Relaxed structures: Pnma Sb2Se3(100) on Pmc21 AlInN2(100) [wurtzite (11-20)]

2 cells of Sb2Se3(100) on 3 of AlInN2(100), with [010] along [01-1]; the film is strained by +3.8% and −3.8% in the plane and +0.5% along its normal. The learned potential PET-MAD placed the film on the substrate, for up to three pairs of terminations. DFT then relaxed up to 6 Å on each side of the interface, with the rest of the substrate held and the rest of the film rigid, and the same atoms of each slab alone.

The strained slab of Pnma Sb2Se3(100) alone (32 Sb and 48 Se atoms), relaxed in r2SCAN+rVV10:
80
Lattice="5.3682 5.7621 0 -10.7364 5.7621 0 0 0 38.4" pbc="T T F"
Se 0.426 2.196 7.554
Se 3.111 5.078 7.555
Se -3.084 2.978 8.29
Se -0.399 5.859 8.29
Sb -7.712 8.191 8.424
Sb -5.028 11.072 8.424
Sb -0.815 3.564 9.536
Se -7.587 5.345 9.531
Sb 1.869 6.446 9.537
Se -4.903 8.227 9.53
Sb -4.673 5.099 10.571
Sb -1.99 7.979 10.571
Se -0.389 0.208 10.792
Se 2.295 3.089 10.791
Se -4.92 2.661 11.647
Se -2.235 5.541 11.648
Sb -8.406 6.081 11.874
Sb -5.721 8.961 11.874
Se -5.705 6.24 12.701
Se -3.021 9.121 12.701
Se -0.373 3.38 13.644
Se 2.311 6.261 13.644
Sb -3.023 3.208 14.435
Sb -0.339 6.089 14.435
Se -7.685 8.399 14.605
Se -5.001 11.28 14.605
Se -5.745 3.149 15.519
Se -3.061 6.03 15.519
Sb 0.682 2.15 15.766
Sb 3.366 5.031 15.766
Sb -5.98 6.358 16.57
Sb -3.296 9.239 16.57
Se -2.24 2.47 16.802
Se 0.444 5.351 16.802
Se -8.339 5.855 17.747
Se -5.655 8.736 17.747
Sb -2.282 5.31 17.898
Sb 0.402 8.191 17.898
Se -4.929 5.13 18.701
Se -2.245 8.011 18.701
Se 0.436 2.254 19.659
Se 3.12 5.135 19.659
Sb -7.65 8.2 20.468
Sb -4.966 11.082 20.468
Se -2.984 2.986 20.633
Se -0.3 5.867 20.633
Se -7.608 5.371 21.55
Se -4.924 8.252 21.55
Sb -0.613 3.472 21.789
Sb 2.071 6.353 21.789
Sb -4.688 5.042 22.597
Sb -2.004 7.923 22.597
Se -0.378 0.275 22.845
Se 2.306 3.156 22.845
Se -2.327 5.542 23.76
Se 0.357 8.423 23.76
Sb -8.38 6.092 23.928
Sb -5.696 8.973 23.928
Se -5.738 6.263 24.733
Se -3.054 9.144 24.733
Se -0.373 3.38 25.698
Se 2.311 6.261 25.698
Sb -3.04 3.227 26.538
Sb -0.356 6.108 26.538
Se -7.625 8.407 26.742
Se -4.941 11.289 26.742
Se -3.088 5.976 27.619
Se -0.404 8.857 27.619
Sb 0.674 2.218 27.819
Sb 3.358 5.099 27.819
Se -2.222 2.438 28.861
Se 0.462 5.319 28.861
Sb -6.175 6.452 28.891
Sb -3.491 9.333 28.891
Sb -2.35 5.297 29.983
Sb 0.334 8.178 29.983
Se -8.451 5.881 30.117
Se -5.767 8.762 30.117
Se -4.944 5.061 30.874
Se -2.26 7.942 30.874

The interface (36 Al, 36 In, 72 N, 32 Sb and 48 Se atoms), relaxed in r2SCAN+rVV10:
224
Lattice="5.3682 5.7621 0 -10.7364 5.7621 0 0 0 57.6" pbc="T T F"
N -3.545 2.096 7.188
N 1.824 2.096 7.188
N -6.229 3.668 7.187
N -0.86 3.668 7.187
N -3.545 7.858 7.188
N -6.229 9.431 7.187
Al 0.074 2.176 7.502
Al -2.609 3.588 7.502
Al 2.759 3.588 7.502
Al -5.294 7.938 7.502
Al 0.074 7.938 7.502
Al -2.609 9.351 7.502
In -5.394 4.79 8.773
In -0.026 4.79 8.773
In -8.078 6.738 8.772
In -2.71 6.738 8.772
In 2.658 6.738 8.772
In -5.394 10.552 8.773
N -0.536 1.093 8.895
N -8.587 4.671 8.895
N -3.219 4.671 8.895
N 2.15 4.671 8.895
N -5.904 6.856 8.895
N -0.536 6.856 8.895
Al 0.015 1.969 10.531
N -3.467 2.084 10.483
N 1.902 2.084 10.483
N -6.149 3.679 10.482
N -0.781 3.679 10.482
Al -2.668 3.794 10.531
Al 2.7 3.794 10.531
Al -5.353 7.731 10.531
Al 0.015 7.731 10.531
N -3.467 7.846 10.483
N -6.149 9.441 10.482
Al -2.668 9.556 10.531
N -0.499 1.093 12.144
N -8.551 4.669 12.144
In -5.364 4.748 12.144
N -3.183 4.669 12.144
In 0.004 4.748 12.144
N 2.185 4.669 12.144
In -8.048 6.776 12.144
In -2.68 6.776 12.144
In 2.688 6.776 12.144
N -5.867 6.855 12.144
N -0.499 6.855 12.144
In -5.364 10.511 12.144
Al 0.011 1.957 13.788
N -3.481 2.109 13.788
N 1.888 2.109 13.788
N -6.165 3.653 13.788
N -0.796 3.653 13.788
Al -2.673 3.805 13.788
Al 2.695 3.805 13.788
Al -5.357 7.719 13.788
Al 0.011 7.719 13.788
N -3.481 7.871 13.788
N -6.165 9.415 13.788
Al -2.673 9.568 13.788
N -0.499 1.093 15.432
N -8.551 4.669 15.432
In -5.364 4.748 15.432
N -3.183 4.669 15.432
In 0.004 4.748 15.432
N 2.185 4.669 15.432
In -8.048 6.776 15.432
In -2.68 6.776 15.432
In 2.688 6.776 15.432
N -5.867 6.855 15.432
N -0.499 6.855 15.432
In -5.364 10.511 15.432
Al 0.011 1.957 17.076
N -3.481 2.109 17.076
N 1.888 2.109 17.076
N -6.165 3.653 17.076
N -0.796 3.653 17.076
Al -2.673 3.805 17.076
Al 2.695 3.805 17.076
Al -5.357 7.719 17.076
Al 0.011 7.719 17.076
N -3.481 7.871 17.076
N -6.165 9.415 17.076
Al -2.673 9.568 17.076
N -0.499 1.093 18.72
N -8.551 4.669 18.72
In -5.364 4.748 18.72
N -3.183 4.669 18.72
In 0.004 4.748 18.72
N 2.185 4.669 18.72
In -8.048 6.776 18.72
In -2.68 6.776 18.72
In 2.688 6.776 18.72
N -5.867 6.855 18.72
N -0.499 6.855 18.72
In -5.364 10.511 18.72
Al 0.011 1.957 20.364
N -3.481 2.109 20.364
N 1.888 2.109 20.364
N -6.165 3.653 20.364
N -0.796 3.653 20.364
Al -2.673 3.805 20.364
Al 2.695 3.805 20.364
Al -5.357 7.719 20.364
Al 0.011 7.719 20.364
N -3.481 7.871 20.364
N -6.165 9.415 20.364
Al -2.673 9.568 20.364
N -0.525 1.075 21.946
N 2.168 4.692 21.945
N -8.553 4.638 22.044
In -5.375 4.715 22.038
N -3.2 4.683 21.984
In -0.014 4.782 22
In -8.038 6.75 21.984
N -5.854 6.832 22.033
In -2.711 6.792 22.048
In 2.67 6.785 22.02
N -0.527 6.886 21.991
In -5.369 10.508 22.007
Al -0.051 1.972 23.572
N 1.839 2.146 23.555
N -0.816 3.681 23.643
Al -2.688 3.83 23.645
Al 2.677 3.827 23.572
N -6.179 9.353 23.63
N -3.5 2.142 23.667
Al -5.373 7.683 23.703
Al 0 7.7 23.667
Al -2.723 9.557 23.734
N -6.211 3.648 23.752
N -3.499 7.842 23.804
N -0.532 1.106 25.116
N 2.237 4.712 25.119
N -3.26 4.707 25.205
In 0.154 4.724 25.234
N -0.474 6.754 25.187
In -8.275 6.856 25.212
In -5.581 10.589 25.223
N -8.695 4.727 25.303
In -5.301 4.75 25.299
In -2.511 6.639 25.309
N -6.045 6.806 25.335
In 2.726 6.771 25.265
Sb -5.733 7.291 27.471
Sb -3.084 10.238 27.462
Se -0.825 4.049 27.635
Se 1.789 7.159 27.718
Se -5.748 10.035 27.741
Se -8.396 7.242 27.765
Se -5.34 4.581 28.821
Sb 1.471 4.585 28.77
Sb -1.199 1.558 28.86
Se -2.557 7.414 28.959
Sb -2.728 4.893 30.142
Sb -0.042 7.791 30.3
Se -8.99 5.163 30.401
Se -6.277 8.058 30.425
Se 0.204 5.088 30.972
Se -2.383 2.13 31.053
Sb -6.501 5.504 31.251
Sb -3.776 8.335 31.337
Se -3.554 5.59 32.41
Se -0.904 8.483 32.538
Se -0.141 0.694 33.22
Se 2.543 3.575 33.22
Sb -0.107 3.403 34.011
Sb 2.577 6.284 34.011
Se -7.453 5.713 34.181
Se -4.769 8.594 34.181
Se -2.829 3.344 35.095
Se -0.145 6.225 35.095
Sb -7.138 8.107 35.342
Sb -4.454 10.988 35.342
Sb -5.748 3.672 36.146
Sb -3.064 6.553 36.146
Se 0.676 2.664 36.378
Se 3.36 5.545 36.378
Se -5.423 6.05 37.322
Se -2.739 8.931 37.322
Sb -2.05 2.624 37.474
Sb 0.634 5.505 37.474
Se -2.013 5.325 38.276
Se 0.671 8.206 38.276
Se -7.384 8.211 39.234
Se -4.7 11.092 39.234
Sb -7.418 5.514 40.044
Sb -4.734 8.395 40.044
Se -0.068 3.18 40.209
Se 2.616 6.061 40.209
Se -4.692 5.566 41.126
Se -2.008 8.447 41.126
Sb -0.381 0.786 41.365
Sb 2.303 3.667 41.365
Sb -1.772 5.237 42.173
Sb 0.912 8.118 42.173
Se -8.199 6.232 42.421
Se -5.515 9.113 42.421
Se -2.095 2.856 43.335
Se 0.589 5.737 43.335
Sb -5.464 6.287 43.504
Sb -2.779 9.168 43.504
Se -5.506 3.576 44.308
Se -2.822 6.458 44.308
Se -0.141 0.694 45.274
Se 2.543 3.575 45.274
Sb -0.124 3.422 46.114
Sb 2.56 6.303 46.114
Se -7.393 5.721 46.318
Se -4.709 8.602 46.318
Se -2.856 3.29 47.195
Se -0.172 6.171 47.195
Sb -9.83 5.294 47.394
Sb -7.146 8.175 47.394
Se 0.695 2.633 48.437
Se 3.379 5.514 48.437
Sb -5.943 3.765 48.467
Sb -3.259 6.646 48.467
Sb -2.118 2.611 49.559
Sb 0.566 5.492 49.559
Se -5.535 6.076 49.693
Se -2.851 8.957 49.693
Se -2.028 5.255 50.45
Se 0.656 8.136 50.45
